Relaxed structures: amorphous SiO2/HfO2 with an oxide layer of 75% Gd and 25% P

Each slab has the added oxide between SiO2 below and HfO2 above. Learned potentials melted, quenched and relaxed it. DFT then relaxed only its middle, for up to 12 steps.

A slab (Gd6Hf24O110P2Si24), relaxed in r2SCAN:
166
Lattice="10.5 0 0 0 10.5 0 0 0 30" pbc="T T F"
O 7.592 0.254 5.462
O 5.003 0.852 5.452
O 8.409 8.034 5.467
O 2.281 0.068 5.738
O 10.147 10.115 5.688
O 7.334 5.437 5.839
O 4.732 4.597 5.902
O 6.743 2.852 6.007
Si 8.635 9.6 5.989
Si 6.46 1.243 6.122
O 3.147 2.494 6.205
O 2.041 4.934 6.175
Si 3.574 0.929 6.25
O 9.927 5.965 6.272
Si 8.407 6.592 6.297
Si 6.264 4.363 6.457
Si 3.355 4.049 6.59
Si 0.918 10.482 6.636
Si 0.693 5.272 7.043
O 0.814 1.424 7.359
O 8.428 9.501 7.598
O 3.861 0.274 7.726
O 6.341 0.931 7.714
O 0.218 3.897 7.708
O 7.872 6.981 7.789
O 0.94 9.397 7.84
O 5.873 8.886 7.905
O 6.105 4.55 8.089
O 3.555 4.084 8.216
O 1.153 6.205 8.271
Si 7.405 8.448 8.294
Si 0.314 2.493 8.449
Si 5.293 10.36 8.367
O 9.287 2.164 8.842
Si 4.897 4.13 9.129
Si 0.535 9.156 9.347
O 9.957 7.909 9.404
Si 0.744 6.902 9.667
O 1.252 2.716 9.789
O 7.39 8.501 9.895
O 0.053 0.035 9.969
O 5.007 2.724 9.987
O 1.721 8.208 9.998
O 5.063 10.468 9.967
Si 9.368 1.14 10.217
O 5.152 5.03 10.472
O 8.104 0.32 10.758
O 0.564 5.958 10.921
Si 5.465 3.627 11.294
Si 7.675 9.309 11.26
Si 0.99 2.649 11.403
O 10.025 1.943 11.476
Si 4.856 10.219 11.545
O 6.973 3.22 11.641
O 3.681 9.146 11.854
O 8.88 4.988 11.984
O 2.252 1.934 12.134
O 6.242 9.53 12.053
Si 10.444 5.333 12.275
O 8.408 8.385 12.332
O 0.829 3.949 12.357
O 4.903 6.773 12.434
O 4.589 0.987 12.544
O 4.463 3.537 12.585
Si 7.886 3.961 12.784
Si 3.913 7.934 12.894
Si 3.591 2.18 13.01
Gd 6.822 7.196 13.356
O 6.809 4.924 13.542
O 8.661 2.913 13.682
O 0.057 6.095 13.668
O 2.654 7.594 13.857
O 4.839 8.474 14.249
O 3.445 2.619 14.58
O 1.334 0.847 14.975
Gd 5.059 4.457 14.951
Gd 10.109 2.339 15.105
Gd 1.298 6.211 15.374
Si 3.806 7.77 15.358
O 3.689 6.142 15.565
O 6.443 6.325 15.593
O 1.044 3.967 15.858
O 6.324 2.873 15.97
O 2.582 8.458 16.218
O 8.65 3.839 16.29
Hf 2.489 2.698 16.457
Hf 1.684 10.26 16.542
O 5.057 8.12 16.65
O 8.335 1.484 16.771
P 7.571 2.853 16.783
P 6.334 7.196 16.836
O 3.342 0.919 16.998
O 3.945 3.92 17.039
O 7.595 8.024 16.985
O 10.424 6.631 17.124
O 0.696 1.54 17.246
O 10.458 9.609 17.414
O 5.939 6.42 18.107
Gd 9.569 4.706 18.162
Hf 9.381 7.994 18.182
O 7.354 3.243 18.272
Hf 9.615 0.84 18.361
O 2.412 2.804 18.743
O 2.492 9.763 18.695
O 2.949 6.126 18.812
Gd 4.112 8.084 18.797
O 8.44 6.363 18.909
O 8.383 9.761 18.886
Hf 3.769 0.966 18.997
Hf 3.943 4.317 19.048
O 9.836 2.698 19.147
O 5.243 10.191 19.209
O 4.965 2.476 19.508
O 0.353 7.903 19.745
O 0.427 4.74 19.938
O 0.223 0.686 20.099
O 5.563 4.788 20.129
Hf 1.058 2.76 20.239
Hf 6.931 6.327 20.23
Hf 6.783 2.977 20.269
Hf 1.605 6.269 20.291
O 5.679 7.926 20.266
Hf 1.373 9.59 20.327
Hf 6.914 9.648 20.273
O 2.7 0.961 20.732
O 7.583 1.114 20.672
O 2.76 4.446 20.772
O 7.99 4.505 20.789
O 2.745 8.033 20.776
O 8.075 8.036 20.843
O 1.539 2.768 22.378
O 6.788 2.771 22.389
O 1.536 6.272 22.382
O 6.783 6.274 22.395
O 1.534 9.763 22.378
O 6.782 9.767 22.391
O 4.068 2.767 22.579
O 9.315 2.769 22.583
O 4.066 6.268 22.576
O 9.312 6.269 22.583
O 4.064 9.765 22.584
O 9.311 9.765 22.587
Hf 2.954 1.016 22.861
Hf 8.203 1.017 22.872
Hf 2.952 4.517 22.86
Hf 8.2 4.518 22.875
Hf 2.949 8.015 22.863
Hf 8.196 8.017 22.877
Hf 0.292 2.765 23.966
Hf 5.537 2.766 23.973
Hf 0.287 6.266 23.968
Hf 5.532 6.266 23.976
Hf 0.291 9.763 23.968
Hf 5.536 9.765 23.976
O 1.585 1.014 24.332
O 6.832 1.019 24.344
O 1.586 4.513 24.335
O 6.832 4.514 24.35
O 1.585 8.019 24.342
O 4.39 1.018 24.395
O 9.645 1.017 24.395
O 4.389 4.519 24.392
O 9.645 4.519 24.397
O 4.389 8.013 24.395
O 6.832 8.021 24.355
O 9.643 8.014 24.399

A slab (Gd6Hf24O110P2Si24), relaxed in r2SCAN:
166
Lattice="10.5 0 0 0 10.5 0 0 0 30" pbc="T T F"
O 1.678 7.81 5.476
O 2.26 10.498 5.709
O 1.025 2.388 5.918
O 9.948 6.637 5.941
O 1.518 5.007 5.974
O 4.038 8.484 6.128
O 7.526 5.428 6.247
Si 2.509 8.99 6.234
Si 1.042 6.544 6.257
Si 2.102 1.363 6.584
O 3.497 2.172 6.574
O 5.747 3.474 6.649
O 5.216 6.1 6.609
O 5.687 0.768 6.734
Si 0.705 3.779 6.693
O 9.637 4.157 6.667
Si 9.001 5.64 6.795
Si 6.244 4.941 7.094
Si 4.938 7.596 7.136
Si 4.978 2.168 7.188
O 6.199 8.6 7.409
O 2.074 9.091 7.787
O 1.365 6.654 7.856
Si 6.011 10.142 7.875
O 1.629 1.094 8.132
O 0.963 3.523 8.296
O 8.922 6.267 8.287
O 7.383 0.137 8.543
O 4.189 7.248 8.505
O 9.574 1.588 8.592
O 6.573 4.87 8.701
O 4.911 2.234 8.831
Si 1.471 7.997 8.782
Si 0.591 2.062 8.936
O 4.709 10.22 8.901
O 10.448 8.305 9.209
Si 8.236 1.189 9.411
O 7.63 2.679 9.636
Si 9.361 7.095 9.591
Si 4.135 8.618 9.592
O 2.498 8.392 10.023
Si 6.883 4.051 10.061
O 0.718 1.774 10.526
Si 4.979 2.113 10.456
O 10.192 5.977 10.464
O 8.284 7.829 10.483
O 5.105 8.385 10.805
O 8.52 0.525 10.865
O 5.556 3.598 10.873
O 7.797 4.993 11.031
O 6.003 0.987 11.075
O 3.552 1.811 11.113
Si 9.349 5.121 11.547
Gd 0.217 9.888 11.608
O 9.887 3.646 11.779
Si 0.275 2.351 12.045
Si 7.319 0.823 12.051
Gd 6.766 7.935 12.055
Si 2.884 1.629 12.591
O 2.278 0.122 12.726
O 1.679 2.726 12.719
O 10.108 1.117 12.791
O 9.438 5.957 12.913
O 7.363 9.929 12.89
O 7.513 2.106 12.975
O 2.753 7.45 12.964
O 3.546 4.783 13.242
O 5.425 6.668 13.25
O 10.368 8.897 13.373
Si 3.823 6.391 13.466
O 3.923 2.138 13.736
Si 4.087 3.668 14.328
Gd 2.029 9.037 14.337
Si 8.945 6.192 14.419
O 8.037 7.539 14.457
O 5.624 3.961 14.704
Gd 8.771 9.706 14.742
Gd 7.562 2.823 14.976
O 8.063 4.982 14.965
O 3.785 6.508 15.117
Gd 6.16 6.236 15.488
O 10.228 6.236 15.458
O 3.167 3.816 15.714
O 3.57 9.367 15.738
O 0.282 10.295 15.746
O 7.178 0.657 15.819
O 9.53 1.943 15.962
P 0.111 1.089 16.58
O 1.419 1.877 16.624
O 4.974 1.831 16.662
Hf 3.06 5.695 16.743
O 5.94 8.037 16.68
O 1.464 7.14 16.787
P 10.491 6.819 16.881
Si 6.354 1.117 17.127
O 9.535 7.999 17.096
O 4.932 5.291 17.155
Hf 3.199 2.37 17.343
Hf 4.464 9.056 17.367
O 7.378 5.91 17.905
O 3.225 0.336 17.988
O 10.275 0.646 18.042
O 7.124 2.231 18.019
O 10.191 5.871 18.067
O 6.068 10.346 18.122
O 2.558 4.417 18.184
O 3.628 7.263 18.153
Hf 5.64 5.961 18.845
Hf 8.366 7.358 18.813
O 3.405 2.424 19.361
O 6.525 7.838 19.481
O 8.63 9.226 19.622
O 5.493 4.114 19.674
O 1.406 9.062 19.732
O 4.322 9.188 19.835
Hf 3.24 0.48 19.925
Hf 6.983 2.751 19.91
Hf 10.356 10.318 19.865
O 8.655 3.696 19.959
Hf 10.202 4.861 20.035
Hf 2.907 7.707 19.985
Hf 6.614 9.84 20.038
Hf 3.009 4.223 20.135
O 1.2 3.664 20.411
O 8.825 6.395 20.443
O 1.351 1.005 20.535
O 5.226 1.036 20.5
O 8.06 0.999 20.466
O 1.546 6.25 20.454
O 4.378 6.304 20.472
O 3.145 4.982 22.118
O 6.647 4.982 22.119
O 10.147 4.984 22.121
O 3.147 10.232 22.106
O 6.644 10.235 22.107
O 10.147 10.238 22.105
O 3.146 2.259 22.301
O 6.646 2.259 22.305
O 10.146 2.263 22.303
O 3.147 7.506 22.312
O 6.647 7.507 22.311
O 10.147 7.509 22.301
Hf 1.395 1.144 22.588
Hf 4.895 1.143 22.587
Hf 8.396 1.145 22.588
Hf 1.395 6.392 22.602
Hf 4.896 6.392 22.603
Hf 8.397 6.391 22.603
Hf 3.146 3.725 23.697
Hf 6.646 3.724 23.699
Hf 10.147 3.725 23.701
Hf 3.147 8.981 23.694
Hf 6.647 8.981 23.693
Hf 10.147 8.979 23.688
O 1.396 2.575 24.119
O 4.894 2.576 24.117
O 8.396 2.576 24.121
O 1.397 5.018 24.073
O 4.895 5.018 24.072
O 8.395 5.018 24.075
O 1.392 7.831 24.123
O 4.897 7.831 24.126
O 8.4 7.832 24.123
O 1.395 10.271 24.059
O 4.894 10.272 24.06
O 8.393 10.271 24.056

A slab (Gd6Hf24O110P2Si24), relaxed in r2SCAN:
166
Lattice="10.5 0 0 0 10.5 0 0 0 30" pbc="T T F"
O 5.72 2.302 5.425
O 0.426 2.668 5.36
O 3.056 2.138 5.483
O 8.345 2.953 5.513
O 6.562 4.777 5.991
Si 6.883 3.196 6.121
Si 9.728 3.36 6.221
Si 4.426 1.811 6.273
Si 1.737 2.535 6.316
O 10.031 4.957 6.346
O 4.343 6.039 6.315
O 3.531 8.483 6.394
O 1.696 6.511 6.494
O 4.562 0.267 6.65
Si 3.181 6.99 6.895
Si 5.746 5.693 7.04
O 1.871 3.975 7.085
Si 0.891 5.282 7.186
O 1.403 1.349 7.392
O 6.633 6.939 7.528
Si 4.098 9.515 7.516
O 4.299 2.592 7.697
O 6.863 2.815 7.715
O 9.836 2.84 7.775
O 9.449 0.381 8.25
Si 0.095 1.511 8.348
O 5.412 4.876 8.401
O 5.341 8.984 8.406
Si 5.512 3.273 8.515
O 3.284 7.019 8.53
O 7.892 8.933 8.577
O 0.522 5.616 8.724
Si 6.588 8.017 8.732
O 2.936 9.624 8.668
Si 8.515 10.172 9.351
Si 2.822 8.259 9.514
O 1.28 7.946 9.818
O 7.356 0.654 9.884
O 0.51 1.768 9.884
O 5.552 2.61 9.987
Si 0.73 6.447 10.103
O 6.519 7.261 10.158
O 9.367 9.544 10.582
Si 6.249 1.389 10.801
O 2.625 0.645 10.915
O 1.805 5.614 10.948
O 3.612 8.614 10.88
O 9.928 6.867 11.024
Si 1.401 1.645 11.229
O 5.175 0.278 11.345
Si 3.693 10.113 11.545
Si 9.38 8.304 11.62
O 1.964 3.077 11.699
Si 6.853 6.787 11.701
O 7.615 5.422 11.994
O 6.964 2.02 12.083
Si 2.007 4.621 12.235
O 7.909 7.983 12.214
O 0.486 0.997 12.393
O 5.44 6.83 12.513
O 3.513 4.912 12.798
O 10.374 8.895 12.822
O 3.386 9.932 13.112
O 0.793 4.915 13.23
O 8.583 0.301 13.282
Si 10.162 10.498 13.35
Si 7.757 1.716 13.46
Gd 9.151 4.895 13.463
Si 4.385 6.099 13.513
O 8.804 2.865 13.791
O 3.396 7.133 14.202
Gd 1.912 8.634 14.473
O 6.643 1.489 14.615
O 5.376 5.366 14.651
Gd 4.944 10.451 14.655
O 0.302 10.45 14.822
O 6.389 8.956 15.294
O 9.34 5.5 15.705
O 8.665 8.186 15.814
O 3.139 9.785 15.786
P 5.353 4.913 16.135
O 0.665 7.491 16.205
O 6.406 3.808 16.282
P 7.482 9.082 16.314
O 3.971 4.295 16.396
Si 9.646 6.981 16.378
O 8.002 0.021 16.487
O 5.083 0.971 16.674
Gd 10.479 0.996 16.835
Hf 6.898 1.896 16.759
O 8.892 2.703 16.784
O 5.743 6.064 17.043
O 2.133 1.989 17.056
Hf 3.324 0.272 17.544
Hf 9.124 4.449 17.652
O 7.054 8.622 17.723
Hf 2.602 3.8 17.811
O 9.145 6.577 17.867
O 1.396 10.171 18.104
Gd 1.898 7.702 18.248
O 3.702 8.896 18.316
O 0.494 4.122 18.356
O 2.863 5.707 18.387
O 9.531 0.505 18.724
O 6.936 1.895 18.728
O 7.496 4.765 18.809
Hf 6.876 6.752 18.764
O 3.773 3.441 19.32
O 3.988 0.625 19.41
O 0.33 8.303 19.646
O 5.248 7.138 19.735
Gd 7.572 10.217 19.73
Hf 0.528 0.012 19.948
O 7.994 7.813 20.006
O 1.358 1.963 20.199
Hf 3.798 5.659 20.212
O 9.005 2.944 20.334
Hf 7.019 3.293 20.334
Hf 4.02 8.997 20.329
O 2.8 7.351 20.405
Hf 0.328 3.686 20.477
Hf 3.787 2.005 20.751
O 9.646 5.505 20.828
O 5.646 4.777 20.926
Hf 9.687 7.542 20.948
O 5.678 2.029 21.031
O 2.122 4.69 21.003
O 5.73 9.783 20.958
O 9.338 9.898 21.025
O 2.307 10.044 20.997
O 0.433 3.421 22.594
O 3.935 3.422 22.59
O 7.443 3.419 22.594
O 0.432 8.673 22.583
O 3.934 8.674 22.584
O 7.438 8.668 22.585
O 0.432 0.7 22.777
O 3.937 0.7 22.779
O 7.436 0.696 22.775
O 0.431 5.947 22.785
O 3.932 5.946 22.787
O 7.435 5.946 22.786
Hf 2.18 4.832 23.076
Hf 5.683 4.834 23.077
Hf 9.183 4.829 23.08
Hf 2.183 10.085 23.064
Hf 5.685 10.083 23.067
Hf 9.184 10.079 23.063
Hf 0.433 2.164 24.173
Hf 3.936 2.168 24.172
Hf 7.436 2.162 24.173
Hf 0.431 7.421 24.169
Hf 3.931 7.422 24.17
Hf 7.434 7.419 24.172
O 2.185 3.459 24.547
O 5.683 3.46 24.547
O 2.18 8.713 24.536
O 5.679 8.714 24.542
O 9.183 8.711 24.541
O 2.183 1.018 24.592
O 5.688 1.018 24.596
O 9.182 1.013 24.593
O 9.184 3.456 24.555
O 2.18 6.272 24.6
O 5.683 6.274 24.599
O 9.181 6.27 24.603

A slab (Gd6Hf24O110P2Si24), relaxed in r2SCAN:
166
Lattice="10.5 0 0 0 10.5 0 0 0 30" pbc="T T F"
O 8.34 2.939 5.479
O 9.342 5.638 5.718
O 2.795 9.296 5.909
O 0.24 7.899 6.042
O 4.373 0.968 6.067
O 0.444 3.66 6.077
Si 9.357 4.074 6.165
O 2.63 5.498 6.183
O 7.881 7.636 6.439
O 5.598 9.187 6.489
O 5.832 3.13 6.607
Si 9.432 7.019 6.586
Si 4.148 9.952 6.614
O 2.979 3.093 6.684
Si 1.805 4.212 6.809
O 5.072 6.774 6.777
Si 1.552 8.604 6.782
Si 4.413 2.364 6.915
Si 7.42 2.819 6.887
Si 6.339 7.835 7.053
Si 3.541 6.37 7.231
O 8.438 3.956 7.563
O 2.469 7.542 7.646
O 0.802 9.751 7.645
O 7.462 1.465 7.82
O 9.897 6.681 8.126
O 3.784 10.035 8.207
O 1.189 4.68 8.265
O 4.423 2.023 8.504
O 3.766 5.393 8.506
O 6.7 7.83 8.631
Si 0.62 0.262 8.885
O 9.77 1.144 8.871
O 1.883 1.278 8.885
Si 3.447 0.871 9.068
Si 0.252 5.694 9.127
Si 8.202 1.289 9.275
O 9.775 4.872 10.119
Si 4.147 5.559 10.097
Si 6.624 7.24 10.125
O 7.477 0.117 10.165
O 7.953 2.614 10.172
O 5.705 5.925 10.172
O 0.979 9.898 10.229
O 1.011 6.591 10.251
O 3.919 0.658 10.537
O 8.037 6.705 10.671
O 3.973 4.141 10.881
O 3.38 6.788 10.866
O 6.034 8.477 10.961
Si 8.992 5.598 11.351
Si 6.824 9.8 11.488
Si 1.903 6.88 11.577
Si 7.675 2.891 11.725
Si 1.362 9.889 11.796
Si 4.108 0.658 12.117
O 6.132 3.099 12.091
O 8.383 4.274 12.13
O 1.261 8.303 12.196
O 5.629 0.124 12.312
Si 4.58 3.562 12.292
O 0.15 0.353 12.359
O 8.019 9.329 12.404
O 2.751 10.322 12.511
O 8.485 1.722 12.594
O 9.703 6.271 12.611
O 3.872 2.152 12.713
O 2.043 5.962 12.896
P 9.777 1.22 13.353
O 4.252 4.664 13.421
Gd 9.382 8.284 13.668
O 0.058 2.413 13.826
Si 2.994 5.417 14.147
O 6.9 5.554 14.05
O 9.411 0.2 14.392
Gd 8.948 4.761 14.472
O 2.086 4.383 14.992
O 3.22 6.635 15.232
O 9.846 6.647 15.271
O 8.243 8.615 15.444
Si 6.342 5.682 15.547
O 3.091 0.662 15.733
Gd 1.71 2.286 15.726
O 8.305 2.664 15.779
O 5.084 4.844 16.116
O 6.004 0.556 16.228
O 6.027 7.18 16.189
Gd 8.039 0.083 16.287
O 10.346 3.972 16.404
O 7.754 5.346 16.352
Gd 1.158 6.074 16.464
O 10.281 1.498 16.739
P 9.435 2.784 16.789
Hf 8.361 7.228 16.902
Hf 4.351 0.406 17.145
Hf 4.186 7.126 17.139
O 2.228 8.01 17.452
O 2.738 2.668 17.713
O 10.072 6.733 17.861
O 4.763 8.962 17.908
Gd 4.629 4.032 18.046
O 2.82 5.568 17.975
O 8.011 9.027 17.988
O 8.911 2.912 18.234
O 4.992 1.884 18.595
O 5.052 6.165 18.75
O 7.847 6.211 18.817
O 2.912 10.474 18.866
Hf 1.623 8.877 19.139
O 10.342 9.603 19.203
Hf 2.762 1.964 19.562
O 0.703 4.57 19.714
Hf 9.738 6.093 19.728
O 6.532 0.106 19.805
O 0.92 1.686 19.819
Hf 8.434 9.519 19.838
O 6.114 3.908 19.933
Hf 2.354 5.688 19.939
Hf 4.876 9.296 19.931
Hf 9.814 2.676 20.019
O 0.968 7.143 20.015
Hf 6.49 5.984 20.127
Hf 5.962 1.96 20.385
O 3.401 3.971 20.383
O 3.37 7.922 20.382
O 6.15 7.942 20.423
O 8.809 1.004 20.532
O 8.835 4.374 20.62
O 8.891 7.72 20.626
O 4.213 0.86 20.709
O 2.195 2.498 22.177
O 7.447 2.497 22.168
O 2.196 5.996 22.179
O 7.447 5.997 22.168
O 2.195 9.499 22.178
O 7.446 9.498 22.168
O 4.721 2.493 22.373
O 9.974 2.494 22.368
O 4.721 5.992 22.371
O 9.975 5.995 22.366
O 4.721 9.493 22.373
O 9.973 9.493 22.369
Hf 3.608 0.743 22.665
Hf 8.86 0.743 22.653
Hf 3.608 4.242 22.664
Hf 8.86 4.244 22.652
Hf 3.609 7.743 22.663
Hf 8.861 7.743 22.652
Hf 0.943 2.493 23.761
Hf 6.197 2.492 23.755
Hf 0.942 5.992 23.76
Hf 6.197 5.992 23.754
Hf 0.943 9.492 23.761
Hf 6.197 9.492 23.755
O 2.237 0.746 24.137
O 7.49 0.746 24.125
O 2.237 4.243 24.136
O 7.49 4.245 24.123
O 2.238 7.745 24.134
O 7.489 7.744 24.122
O 5.05 0.742 24.186
O 10.296 0.743 24.181
O 5.05 4.243 24.186
O 10.296 4.244 24.182
O 5.05 7.742 24.186
O 10.296 7.742 24.183

A slab (Gd6Hf24O110P2Si24), relaxed in r2SCAN:
166
Lattice="10.5 0 0 0 10.5 0 0 0 30" pbc="T T F"
O 6.88 1.986 5.479
O 9.453 3.037 5.468
O 0.9 5.006 5.572
O 8.8 5.603 5.693
O 7.811 8.13 5.714
O 8.746 0.333 5.852
O 3.539 5.602 5.87
O 6.226 5.941 5.972
O 4.389 0.881 6.131
Si 8.409 1.913 6.055
Si 9.922 4.499 6.088
O 1.839 7.519 6.083
O 4.967 3.49 6.178
Si 2.026 5.938 6.336
Si 7.684 6.596 6.315
Si 5.539 1.998 6.402
O 10.185 8.838 6.401
O 2.057 10.131 6.383
Si 4.941 5.082 6.488
Si 8.664 9.329 6.462
Si 1.22 8.806 6.825
Si 3.386 0.126 7.173
O 8.416 2.32 7.626
O 10.035 4.465 7.717
O 5.978 1.661 7.947
O 1.813 5.718 7.937
O 7.998 6.759 7.93
O 3.985 9.291 7.858
O 8.048 9.364 7.982
O 4.933 5.23 8.092
O 3.024 1.074 8.416
O 1.264 8.725 8.447
O 1.68 3.224 8.514
Si 0.859 4.606 8.631
O 5.887 7.891 8.641
Si 7.259 2.281 8.741
Si 7.469 8.053 8.782
Si 4.512 8.521 9.16
Si 2.8 2.386 9.299
O 6.738 3.705 9.343
Si 5.262 4.396 9.434
O 10.204 0.084 9.506
O 4.147 3.224 9.583
O 3.549 7.331 9.691
Si 0.638 9.277 9.812
O 7.848 1.389 9.957
O 0.495 4.939 10.171
O 7.741 8.004 10.358
O 4.898 9.426 10.463
Si 9.181 0.751 10.605
O 10.263 8.148 10.572
O 2.162 2.001 10.716
O 5.162 5.448 10.674
O 1.784 9.701 10.884
Si 3.925 6.461 11.017
O 10.033 1.898 11.371
O 2.708 5.512 11.437
Si 8.884 8.447 11.408
Si 1.175 5.086 11.643
O 8.807 10.054 11.633
Si 1.048 2.174 11.861
Si 4.848 9.112 12.072
O 4.206 7.558 12.202
O 1.099 3.671 12.439
Si 2.092 10.054 12.418
O 0.486 6.183 12.571
O 3.715 10.215 12.592
O 8.829 7.599 12.773
O 1.518 1.031 12.93
O 6.132 9.214 12.977
Si 9.773 6.547 13.588
O 1.647 9.105 13.6
O 8.964 5.228 14.058
O 8.194 0.152 14.541
O 3.141 2.927 14.829
O 2.84 5.385 14.769
O 10.486 7.204 14.882
Gd 2.479 7.563 14.892
Gd 3.098 0.479 15.023
Gd 6.261 9.574 15.124
O 5.202 1.026 15.228
O 4.071 9.008 15.26
P 2.396 4.113 15.451
O 9.452 2.091 15.614
O 0.891 4.029 15.633
Hf 9.177 4.124 15.67
P 8.891 0.674 15.766
Gd 5.166 2.861 16.185
O 7.226 3.791 16.25
O 9.952 10.211 16.284
Gd 9.958 7.989 16.791
O 7.728 0.773 16.862
O 3.053 4.177 16.925
O 1.753 8.024 16.897
O 7.668 8.338 16.854
O 2.924 1.331 17.052
O 9.204 5.312 17.22
O 5.829 2.659 18.436
Gd 7.494 4.529 18.421
O 3.482 6.394 18.592
O 0.772 9.773 18.634
O 5.925 9.865 18.598
Hf 2.103 0.915 18.696
Hf 2.214 4.725 18.697
O 0.917 6.274 18.658
O 6.31 6.454 18.695
Hf 7.233 8.282 18.743
O 3.283 9.738 18.748
Hf 7.213 1.05 18.75
O 1.192 2.882 18.771
Hf 2.261 8.024 18.82
O 8.643 2.382 19.115
O 9.136 7.748 19.334
O 8.331 10.082 19.535
O 3.659 4.367 19.997
O 3.565 1.295 20.11
O 9.021 4.698 20.097
Hf 4.88 6.332 20.12
Hf 10.228 2.973 20.157
Hf 10.181 6.256 20.211
Hf 10.125 9.68 20.192
Hf 4.681 9.812 20.189
Hf 4.91 2.829 20.256
O 3.705 8.019 20.447
O 0.55 1.037 20.587
O 6.158 1.111 20.649
O 6.116 4.543 20.649
O 1.007 4.628 20.661
O 0.891 8.061 20.659
O 6.187 8.137 20.656
O 4.977 2.833 22.302
O 10.226 2.828 22.294
O 4.977 6.333 22.301
O 10.225 6.332 22.294
O 4.978 9.835 22.302
O 10.227 9.833 22.298
O 2.257 2.834 22.489
O 7.506 2.835 22.495
O 2.256 6.332 22.494
O 7.506 6.336 22.501
O 2.257 9.832 22.492
O 7.507 9.837 22.496
Hf 1.142 1.082 22.775
Hf 6.391 1.086 22.785
Hf 1.144 4.581 22.776
Hf 6.394 4.585 22.786
Hf 1.144 8.082 22.777
Hf 6.395 8.087 22.784
Hf 3.728 2.833 23.885
Hf 8.982 2.833 23.883
Hf 3.73 6.332 23.886
Hf 8.984 6.333 23.885
Hf 3.73 9.832 23.884
Hf 8.981 9.835 23.884
O 2.585 1.085 24.301
O 5.027 1.083 24.261
O 7.836 1.086 24.309
O 10.279 1.083 24.254
O 2.585 4.582 24.306
O 5.028 4.584 24.26
O 7.838 4.584 24.312
O 10.28 4.581 24.251
O 2.585 8.084 24.307
O 5.028 8.082 24.257
O 7.838 8.089 24.311
O 10.28 8.078 24.253
